Relaxed surfaces of Ti3Re2AuHg (Cmmm)

Miller indices refer to the conventional cell with roughly a = 4.5 Å, b = 22.5 Å, c = 4.5 Å. A slab's termination, or an adsorbate's site, needn't be the most stable one. Unless it was free, the lattice is the bulk crystal's, which may come from another functional.

A (010) slab (2 Au, 2 Hg, 4 Re and 6 Ti atoms), relaxed in r2SCAN:
14
Lattice="4.51 0 0 0 4.5191 0 0 0 24.0794" pbc="T T F"
Hg 2.255 0 7.097
Au 0 2.26 7.452
Ti 0 0 9.071
Ti 2.255 2.26 9.071
Re 2.255 0 10.475
Re 0 2.26 10.492
Ti 0 0 12.04
Ti 2.255 2.26 12.04
Re 2.255 0 13.604
Re 0 2.26 13.587
Ti 0 0 15.009
Ti 2.255 2.26 15.008
Au 0 2.26 16.628
Hg 2.255 0 16.982
